Relaxed structures: P2/c ZnWO4(110) on Cmc21 BaMgF4(010)

2 cells of ZnWO4(110) on 3 of BaMgF4(010), with [1-10] along [10-1]; the film is strained by +2.3% and −3.8% in the plane and +1.8% along its normal. The learned potential PET-MAD placed the film on the substrate, for up to three pairs of terminations. DFT then relaxed up to 6 Å on each side of the interface, with the rest of the substrate held and the rest of the film rigid, and the same atoms of each slab alone.

The interface (18 Ba, 72 F, 18 Mg, 80 O, 20 W and 20 Zn atoms), relaxed in r2SCAN+rVV10:
228
Lattice="4.1085 5.7646 0 -8.217 5.7646 0 0 0 53.76" pbc="T T F"
F -2.054 4.315 7.006
F 2.054 4.315 7.006
F -2.054 10.079 7.006
F -6.163 7.196 7.382
F -2.054 7.196 7.382
F 2.054 7.196 7.382
Ba -4.111 2.891 7.871
Ba -0.003 2.891 7.871
Ba -4.111 8.656 7.871
Mg -6.162 5.606 8.447
Mg -2.054 5.606 8.447
Mg 2.055 5.606 8.447
F -4.109 5.572 8.618
F 0 5.572 8.618
F -4.109 11.337 8.618
F -2.055 3.886 9.528
F 2.054 3.886 9.528
F -2.055 9.651 9.528
F -6.163 6.726 10.08
F -2.054 6.726 10.08
F 2.054 6.726 10.08
F 0.001 2.664 10.909
F -4.108 8.429 10.909
F 0.001 8.429 10.909
Mg -2.053 2.69 11.051
Mg -6.161 8.455 11.051
Mg -2.053 8.455 11.051
Ba -4.109 5.752 11.879
Ba 0 5.752 11.879
Ba -4.109 11.516 11.879
F -2.054 4.199 12.238
F 2.054 4.199 12.238
F -2.054 9.963 12.238
F -2.054 1.515 12.606
F -6.163 7.279 12.606
F -2.054 7.279 12.606
F -4.108 4.397 14.128
F 0 4.397 14.128
F -4.109 10.162 14.128
F 0 1.317 14.496
F -4.108 7.081 14.496
F 0 7.081 14.496
Ba -2.054 2.869 14.855
Ba -6.163 8.634 14.855
Ba -2.054 8.634 14.855
Mg -4.109 5.569 15.681
Mg 0 5.569 15.681
Mg -4.109 11.334 15.681
F -6.163 5.54 15.805
F -2.054 5.54 15.805
F 2.054 5.54 15.805
F -4.109 3.819 16.611
F 0 3.819 16.611
F -4.109 9.584 16.611
F 0 0.937 17.246
F -4.108 6.702 17.246
F 0 6.702 17.246
F -2.054 2.657 18.051
F -6.163 8.422 18.051
F -2.054 8.422 18.051
Mg 0 2.687 18.175
Mg -4.108 8.452 18.175
Mg 0 8.452 18.175
Ba -6.163 5.752 19.002
Ba -2.054 5.752 19.002
Ba 2.054 5.752 19.002
F -4.108 4.199 19.36
F 0 4.199 19.36
F -4.108 9.963 19.36
F 0 1.515 19.728
F -4.108 7.279 19.728
F 0 7.279 19.728
F -6.163 4.397 21.25
F -2.054 4.397 21.25
F 2.054 4.397 21.25
F -6.163 7.081 21.619
F -2.054 7.081 21.619
F 2.054 7.081 21.619
Ba 0.001 2.864 22.007
Ba -4.116 8.619 22.008
Ba -0.001 8.631 21.985
Mg -6.159 5.58 22.798
Mg -2.06 5.574 22.802
Mg 2.046 5.574 22.811
F -0.01 5.545 22.949
F -4.108 5.551 22.912
F -4.109 11.307 22.959
F -2.105 3.812 23.723
F 2.071 3.843 23.761
F -2.042 9.685 23.891
F -6.139 6.8 24.285
F -2.077 6.805 24.313
F 2.044 6.717 24.387
F -0.036 2.679 25.105
Mg -2.033 2.708 25.349
F 0.006 8.388 25.277
F -4.113 8.531 25.276
Mg -6.237 8.486 25.382
Mg -2.052 8.455 25.451
Ba -4.135 5.781 25.968
Ba -0.056 5.77 26.032
Ba -4.085 11.364 25.975
F -2.103 4.3 26.372
F 1.986 4.304 26.458
F -1.927 9.972 26.649
F -6.307 7.187 26.767
F -1.924 1.446 26.89
F -2.169 7.181 26.889
O -0.9 2.928 28.624
O -4.947 5.743 28.56
O 0.611 6.289 28.588
O -3.501 9.378 28.58
W -2.004 1.553 29.102
Zn -4.264 7.605 29.145
W -6.088 4.431 29.185
Zn -0.171 4.614 29.261
O 3.217 6.038 29.556
O -0.961 8.849 29.638
O -2.031 5.118 29.731
O -6.091 7.974 29.758
O -2.577 2.228 30.643
O -6.632 5.162 30.708
O 0.89 4.331 30.901
O -3.26 7.229 30.866
W 1.645 2.662 31.38
W -2.478 5.572 31.361
Zn 3.747 5.557 31.442
Zn -0.325 8.424 31.478
O 0.103 1.772 31.647
O -4 4.656 31.654
O -0.665 6.501 31.704
O -4.763 9.4 31.701
O -1.371 4.328 32.413
O -5.484 7.223 32.45
O 1.984 6.181 32.527
O -2.115 9.064 32.535
Zn -1.571 2.39 32.714
Zn -5.678 5.275 32.725
W 0.433 5.307 32.787
W -3.67 8.205 32.784
O 1.183 3.658 33.272
O -2.927 6.55 33.259
O -3.55 2.689 33.435
O -7.664 5.574 33.435
O -0.096 5.856 34.387
O -4.205 8.739 34.387
O -0.746 2.006 34.558
O -4.854 4.888 34.558
W 0.013 0.354 35.037
W -4.095 3.237 35.037
Zn 2.038 3.253 35.081
Zn -2.07 6.135 35.081
O 2.581 5.217 35.3
O -1.527 8.099 35.3
O -2.291 4.194 35.358
O -6.4 7.076 35.358
O 1.113 7.803 36.126
O -2.996 10.685 36.126
O 0.347 3.894 36.184
O -3.761 6.777 36.184
W -1.195 2.995 36.449
W -5.303 5.877 36.449
Zn 0.89 5.859 36.403
Zn -3.218 8.742 36.403
O -0.433 1.344 36.925
O -4.542 4.226 36.925
O -1.082 6.141 37.099
O -5.191 9.023 37.099
O -1.727 3.527 38.058
O -5.835 6.409 38.058
O 1.732 5.441 38.228
O -2.376 8.323 38.228
W 2.491 3.79 38.708
W -1.618 6.672 38.708
Zn 0.407 0.924 38.752
Zn -3.701 3.806 38.752
O 0.951 2.888 38.971
O -3.158 5.77 38.971
O 0.187 7.63 39.028
O -3.922 10.512 39.028
O -0.518 5.474 39.796
O -4.626 8.356 39.796
O -1.284 1.565 39.854
O -5.392 4.448 39.854
Zn -0.74 3.53 40.074
Zn -4.849 6.413 40.074
W 1.283 6.431 40.12
W -2.825 9.313 40.12
O 2.045 4.779 40.595
O -2.064 7.662 40.595
O -2.713 3.811 40.77
O -6.821 6.694 40.77
O 0.739 6.973 41.719
O -3.37 9.856 41.719
O 0.111 3.12 41.906
O -3.997 6.003 41.906
W 0.874 1.481 42.369
W -3.234 4.363 42.369
Zn 2.863 4.389 42.449
Zn -1.246 7.272 42.449
O -0.683 0.62 42.626
O -4.792 3.503 42.626
O -1.45 5.325 42.742
O -5.558 8.208 42.742
O -2.145 3.151 43.455
O 1.16 4.989 43.493
O -6.254 6.033 43.455
O -2.949 7.871 43.493
Zn 1.625 6.986 43.652
Zn -2.483 9.868 43.652
W -0.359 4.084 43.823
W -4.468 6.967 43.823
O 0.448 2.457 44.337
O -3.66 5.339 44.337
O -0.273 7.406 44.386
O -4.382 10.288 44.386
O -0.841 4.556 45.444
O -4.95 7.438 45.444
O 2.126 6.51 45.503
O -1.982 9.393 45.503
W 3.282 5.257 45.915
W -0.827 8.14 45.915
Zn 1.477 2.148 46.072
Zn -2.631 5.03 46.072
O -3.592 3.35 46.651
O 2.36 3.929 46.721
O -7.7 6.233 46.651
O -1.748 6.811 46.721

The strained slab of P2/c ZnWO4(110) alone (80 O, 20 W and 20 Zn atoms), relaxed in r2SCAN+rVV10:
120
Lattice="4.1085 5.7646 0 -8.217 5.7646 0 0 0 32" pbc="T T F"
O -1.102 2.87 6.836
O -5.21 5.752 6.836
O 0.74 6.34 6.916
O -3.368 9.222 6.916
Zn -0.203 4.648 7.507
Zn -4.312 7.53 7.507
W -2.019 1.545 7.655
W -6.128 4.427 7.655
O -1.994 5.121 8.145
O 3.244 6.056 8.076
O -6.103 8.004 8.145
O -0.864 8.938 8.076
O -2.568 2.282 9.182
O -6.676 5.164 9.182
O 0.831 4.35 9.254
O -3.278 7.232 9.254
W 1.63 2.712 9.767
W -2.478 5.595 9.767
Zn 3.749 5.579 9.928
Zn -0.36 8.462 9.928
O 0.104 1.813 10.08
O -4.004 4.695 10.08
O -0.683 6.531 10.12
O -4.791 9.414 10.12
O -1.392 4.361 10.848
O -5.5 7.243 10.848
O 1.964 6.183 10.96
O -2.144 9.065 10.961
Zn -1.589 2.415 11.137
Zn -5.697 5.297 11.137
W 0.402 5.325 11.206
W -3.706 8.208 11.206
O 1.161 3.68 11.671
O -2.947 6.563 11.671
O -3.573 2.705 11.862
O -7.681 5.587 11.862
O -0.121 5.874 12.809
O -4.23 8.756 12.809
O -0.771 2.023 12.98
O -4.879 4.905 12.98
W -0.012 0.372 13.459
W -4.12 3.254 13.459
Zn 2.013 3.27 13.503
Zn -2.095 6.153 13.503
O 2.557 5.234 13.722
O -1.552 8.117 13.722
O -2.316 4.212 13.78
O -6.425 7.094 13.78
O 1.088 7.82 14.548
O -3.021 10.703 14.548
O 0.322 3.912 14.605
O -3.786 6.794 14.605
Zn 0.865 5.877 14.825
Zn -3.243 8.759 14.825
W -1.219 3.013 14.871
W -5.328 5.895 14.871
O -0.458 1.361 15.347
O -4.567 4.244 15.347
O -1.107 6.158 15.521
O -5.216 9.04 15.521
O -1.752 3.545 16.48
O -5.86 6.427 16.48
O 1.707 5.459 16.65
O -2.401 8.341 16.65
W 2.466 3.808 17.129
W -1.642 6.69 17.129
Zn 0.383 0.941 17.174
Zn -3.726 3.824 17.174
O 0.926 2.905 17.393
O -3.182 5.788 17.393
O 0.162 7.647 17.45
O -3.947 10.53 17.45
O -0.543 5.491 18.218
O -4.651 8.373 18.218
O -1.308 1.583 18.276
O -5.417 4.465 18.276
Zn -0.765 3.548 18.496
Zn -4.874 6.43 18.496
W 1.258 6.448 18.542
W -2.85 9.331 18.542
O 2.02 4.797 19.017
O -2.089 7.679 19.017
O -2.738 3.829 19.192
O -6.846 6.711 19.192
O 0.714 6.991 20.141
O -3.395 9.873 20.141
O 0.087 3.138 20.328
O -4.022 6.02 20.328
W 0.85 1.498 20.791
W -3.259 4.38 20.791
Zn 2.838 4.407 20.871
Zn -1.271 7.289 20.871
O -0.708 0.638 21.048
O -4.817 3.52 21.048
O -1.474 5.343 21.164
O -5.583 8.225 21.164
O -2.17 3.168 21.877
O 1.135 5.006 21.915
O -6.279 6.051 21.877
O -2.973 7.889 21.915
Zn 1.6 7.003 22.074
Zn -2.508 9.886 22.074
W -0.384 4.102 22.244
W -4.492 6.984 22.244
O 0.424 2.474 22.759
O -3.685 5.357 22.759
O -0.298 7.423 22.808
O -4.407 10.306 22.808
O -0.866 4.574 23.866
O 2.101 6.528 23.925
O -4.975 7.456 23.866
O -2.007 9.41 23.925
W 3.257 5.275 24.337
W -0.851 8.157 24.337
Zn 1.453 2.165 24.494
Zn -2.656 5.048 24.494
O -3.616 3.368 25.073
O 2.336 3.946 25.142
O -7.725 6.25 25.073
O -1.773 6.829 25.142

The interface (18 Ba, 72 F, 18 Mg, 80 O, 20 W and 20 Zn atoms), relaxed in r2SCAN+rVV10:
228
Lattice="4.1085 5.7646 0 -8.217 5.7646 0 0 0 56" pbc="T T F"
F -2.054 4.315 7.587
F 2.054 4.315 7.587
F -2.054 10.079 7.587
F -6.163 7.196 7.963
F -2.054 7.196 7.963
F 2.054 7.196 7.963
Ba -4.111 2.891 8.451
Ba -0.003 2.891 8.451
Ba -4.111 8.656 8.451
Mg -6.162 5.606 9.028
Mg -2.054 5.606 9.028
Mg 2.055 5.606 9.028
F -4.109 5.572 9.199
F 0 5.572 9.199
F -4.109 11.337 9.199
F -2.055 3.886 10.109
F 2.054 3.886 10.109
F -2.055 9.651 10.109
F -6.163 6.726 10.66
F -2.054 6.726 10.66
F 2.054 6.726 10.66
F 0.001 2.664 11.489
F -4.108 8.429 11.489
F 0.001 8.429 11.489
Mg -2.053 2.69 11.632
Mg -6.161 8.455 11.632
Mg -2.053 8.455 11.632
Ba -4.109 5.752 12.46
Ba 0 5.752 12.46
Ba -4.109 11.516 12.46
F -2.054 4.199 12.818
F 2.054 4.199 12.818
F -2.054 9.963 12.818
F -2.054 1.515 13.186
F -6.163 7.279 13.186
F -2.054 7.279 13.186
F -4.108 4.397 14.708
F 0 4.397 14.708
F -4.109 10.162 14.708
F 0 1.317 15.077
F -4.108 7.081 15.077
F 0 7.081 15.077
Ba -2.054 2.869 15.435
Ba -6.163 8.634 15.435
Ba -2.054 8.634 15.435
Mg -4.109 5.569 16.261
Mg 0 5.569 16.261
Mg -4.109 11.334 16.261
F -6.163 5.54 16.385
F -2.054 5.54 16.385
F 2.054 5.54 16.385
F -4.109 3.819 17.191
F 0 3.819 17.191
F -4.109 9.584 17.191
F 0 0.937 17.826
F -4.108 6.702 17.826
F 0 6.702 17.826
F -2.054 2.657 18.632
F -6.163 8.422 18.632
F -2.054 8.422 18.632
Mg 0 2.687 18.756
Mg -4.108 8.452 18.756
Mg 0 8.452 18.756
Ba -6.163 5.752 19.582
Ba -2.054 5.752 19.582
Ba 2.054 5.752 19.582
F -4.108 4.199 19.941
F 0 4.199 19.941
F -4.108 9.963 19.941
F 0 1.515 20.309
F -4.108 7.279 20.309
F 0 7.279 20.309
F -6.163 4.397 21.831
F -2.054 4.397 21.831
F 2.054 4.397 21.831
F -6.163 7.081 22.199
F -2.054 7.081 22.199
F 2.054 7.081 22.199
Ba 0.003 2.863 22.588
Ba -4.114 8.618 22.592
Ba 0.003 8.623 22.577
Mg -6.168 5.58 23.365
Mg -2.026 5.57 23.38
Mg 2.036 5.573 23.401
F 0.004 5.531 23.499
F -4.099 5.572 23.488
F -4.115 11.309 23.548
F 2.046 3.832 24.348
F -2.089 3.847 24.391
F -2.001 9.676 24.42
F -6.176 6.806 24.858
F -2.005 6.79 24.881
F 2.027 6.741 24.974
F -4.088 8.453 25.75
F -0.014 2.67 25.808
F 0.011 8.441 25.877
Mg -2.058 2.681 26.05
Mg -6.147 8.488 25.997
Mg -2.046 8.477 26.011
Ba -4.105 5.694 26.357
Ba -8.176 5.77 26.511
Ba -0.028 5.728 26.731
F 2.133 4.332 27.018
F -2.089 4.274 27.085
F -2.073 10.033 27.153
F -6.138 7.147 27.379
F -2.041 7.186 27.406
F 2.06 7.172 27.588
O 0.151 3.406 28.737
O -3.923 6.044 28.941
O -0.922 5.602 30.007
O -5.026 8.435 30.024
W -0.23 3.949 30.296
W -4.342 6.801 30.399
O -1.774 2.96 30.68
O 1.568 4.949 30.701
O -5.909 5.839 30.766
Zn 1.738 6.858 30.766
O -2.549 7.813 30.767
Zn -2.381 9.717 30.857
O 0.903 2.729 31.456
O 0.049 7.607 31.541
O -4.092 10.488 31.525
O -3.191 5.61 31.573
W -5.572 9.425 31.821
Zn -3.283 3.692 31.916
Zn -7.436 6.589 31.932
W -1.437 6.555 31.865
O -0.658 4.985 32.428
O -4.782 7.867 32.441
O -1.26 1.116 32.57
O -5.363 3.984 32.59
O 2.144 4.261 33.43
O -1.927 7.16 33.474
O -2.532 3.285 33.714
O -6.649 6.166 33.715
W -1.779 1.628 34.194
W -5.889 4.512 34.204
Zn 0.23 4.542 34.175
Zn -3.875 7.427 34.179
O 0.778 6.521 34.444
O -3.338 9.408 34.443
O 0.026 2.595 34.504
O -4.086 5.482 34.513
O -1.451 5.176 35.325
O 3.423 6.202 35.267
O -5.559 8.059 35.325
O -0.685 9.085 35.267
Zn -0.907 7.142 35.544
Zn -5.016 10.024 35.544
W -2.992 4.277 35.59
W -7.101 7.16 35.59
O -2.231 2.626 36.066
O -6.339 5.508 36.066
O 1.228 4.54 36.24
O -2.88 7.423 36.24
O 0.584 1.927 37.199
O -3.525 4.809 37.199
O -0.066 6.723 37.369
O -4.174 9.605 37.369
W 0.693 5.072 37.849
W -3.415 7.954 37.849
Zn -1.39 2.206 37.893
Zn -5.499 5.088 37.893
O -0.847 4.17 38.112
O -4.955 7.052 38.112
O 2.497 6.029 38.17
O -1.611 8.912 38.17
O 1.793 3.873 38.937
O -2.316 6.756 38.937
O -3.081 2.848 38.995
O -7.19 5.73 38.995
Zn -2.538 4.812 39.215
Zn -6.647 7.695 39.215
W -0.514 7.713 39.261
W -4.623 10.595 39.261
O 0.247 6.061 39.736
O -3.862 8.944 39.736
O -0.402 2.211 39.911
O -4.511 5.093 39.911
O 3.062 5.362 40.87
O -1.047 8.245 40.87
O -1.696 4.394 41.04
O -5.805 7.276 41.04
W -0.937 2.743 41.519
W -5.046 5.625 41.519
Zn 1.088 5.641 41.564
Zn -3.021 8.524 41.564
O -2.477 1.841 41.783
O 0.867 3.7 41.84
O -6.586 4.723 41.783
O -3.242 6.583 41.84
O 0.158 1.542 42.593
O -3.95 4.424 42.593
O -0.596 6.256 42.658
O -4.705 9.138 42.658
W -2.151 5.388 42.9
Zn -0.049 8.238 42.928
W -6.259 8.27 42.9
Zn -4.157 11.12 42.928
O -1.393 3.735 43.397
O -5.501 6.617 43.397
O 2.149 5.65 43.664
O -1.96 8.532 43.664
O 1.425 3.029 44.517
O -2.683 5.912 44.517
O 0.85 7.803 44.661
O -3.258 10.686 44.661
Zn -0.648 3.332 45.202
Zn -4.757 6.214 45.202
W 1.635 6.254 45.269
W -2.473 9.136 45.269
O -0.727 1.429 45.636
O -4.836 4.311 45.636
O 0.154 5.184 45.566
O -3.955 8.066 45.566
Zn -1.553 5.964 46.21
Zn -5.662 8.847 46.21
O -2.153 4.093 46.418
O 2.725 4.976 46.393
O -6.262 6.975 46.418
O -1.383 7.859 46.393
W -3.708 3.103 46.815
W -7.817 5.986 46.815
O 1.118 7.225 47.082
O -2.99 10.107 47.082
O 0.02 0.808 48.353
O -4.088 3.69 48.353

The strained slab of P2/c ZnWO4(110) alone (80 O, 20 W and 20 Zn atoms), relaxed in r2SCAN+rVV10:
120
Lattice="4.1085 5.7646 0 -8.217 5.7646 0 0 0 33.6" pbc="T T F"
O 0.185 3.347 7
O -3.923 6.229 7
O -0.932 5.562 8.269
O -5.041 8.444 8.269
W -0.205 3.923 8.539
W -4.314 6.805 8.539
O -1.755 2.925 8.928
O -5.863 5.807 8.929
O 1.573 4.924 8.969
O -2.536 7.806 8.969
Zn 1.745 6.822 9.133
Zn -2.364 9.704 9.133
O 0.92 2.704 9.723
O -3.188 5.586 9.723
O 0.036 7.592 9.789
O -4.072 10.475 9.789
W -1.446 6.521 10.089
W -5.554 9.403 10.089
Zn -3.273 3.68 10.153
Zn -7.382 6.563 10.153
O -0.658 4.974 10.691
O -4.766 7.857 10.691
O -1.236 1.102 10.842
O -5.344 3.985 10.842
O 2.155 4.253 11.693
O -1.954 7.135 11.693
O -2.525 3.279 11.961
O -6.634 6.162 11.961
Zn 0.243 4.538 12.427
Zn -3.866 7.42 12.427
W -1.769 1.626 12.457
W -5.878 4.509 12.457
O 0.783 6.522 12.696
O -3.325 9.404 12.696
O 0.036 2.592 12.762
O -4.073 5.474 12.762
O 3.433 6.196 13.518
O -0.675 9.079 13.518
O -1.441 5.17 13.576
O -5.549 8.053 13.576
W -2.983 4.271 13.841
Zn -0.898 7.136 13.796
W -7.091 7.153 13.841
Zn -5.006 10.018 13.796
O -2.221 2.62 14.317
O -6.33 5.502 14.317
O 1.238 4.534 14.492
O -2.87 7.417 14.492
O 0.594 1.921 15.45
O -3.515 4.803 15.45
O -0.056 6.717 15.621
O -4.164 9.599 15.621
Zn -1.381 2.2 16.144
Zn -5.489 5.082 16.144
W 0.703 5.066 16.1
W -3.406 7.948 16.1
O -0.837 4.164 16.363
O 2.507 6.023 16.421
O -4.946 7.046 16.363
O -1.601 8.906 16.421
O -3.071 2.841 17.247
O 1.802 3.867 17.189
O -7.18 5.724 17.247
O -2.306 6.75 17.189
Zn -2.528 4.806 17.466
Zn -6.637 7.689 17.466
W -0.505 7.707 17.512
W -4.613 10.589 17.512
O 0.257 6.055 17.988
O -3.852 8.938 17.988
O -0.392 2.205 18.162
O -4.501 5.087 18.162
O 3.071 5.356 19.121
O -1.037 8.239 19.121
O -1.686 4.388 19.291
O -5.795 7.27 19.291
W -0.928 2.737 19.77
W -5.036 5.619 19.77
Zn 1.097 5.635 19.815
Zn -3.011 8.518 19.815
O -2.468 1.835 20.034
O -6.576 4.717 20.034
O 0.877 3.694 20.091
O -3.232 6.577 20.091
O 0.168 1.536 20.844
O -3.941 4.418 20.844
O -0.587 6.25 20.909
O -4.695 9.132 20.909
W -2.141 5.382 21.151
Zn -0.039 8.232 21.179
W -6.249 8.264 21.151
Zn -4.147 11.114 21.179
O -1.383 3.729 21.648
O -5.492 6.611 21.648
O 2.159 5.644 21.916
O -1.95 8.526 21.916
O 1.435 3.023 22.768
O -2.674 5.906 22.768
O 0.86 7.797 22.912
O -3.249 10.68 22.912
Zn -0.639 3.326 23.453
Zn -4.747 6.208 23.453
W 1.645 6.248 23.52
W -2.463 9.13 23.52
O 0.164 5.177 23.817
O -3.945 8.06 23.817
O -0.718 1.423 23.887
O -4.826 4.305 23.887
Zn -1.543 5.958 24.461
Zn -5.652 8.841 24.461
O 2.735 4.97 24.644
O -1.374 7.853 24.644
O -2.143 4.087 24.669
O -6.252 6.969 24.669
W -3.699 3.097 25.067
W -7.807 5.98 25.067
O 1.128 7.219 25.333
O -2.981 10.101 25.333
O 0.03 0.802 26.604
O -4.078 3.684 26.604
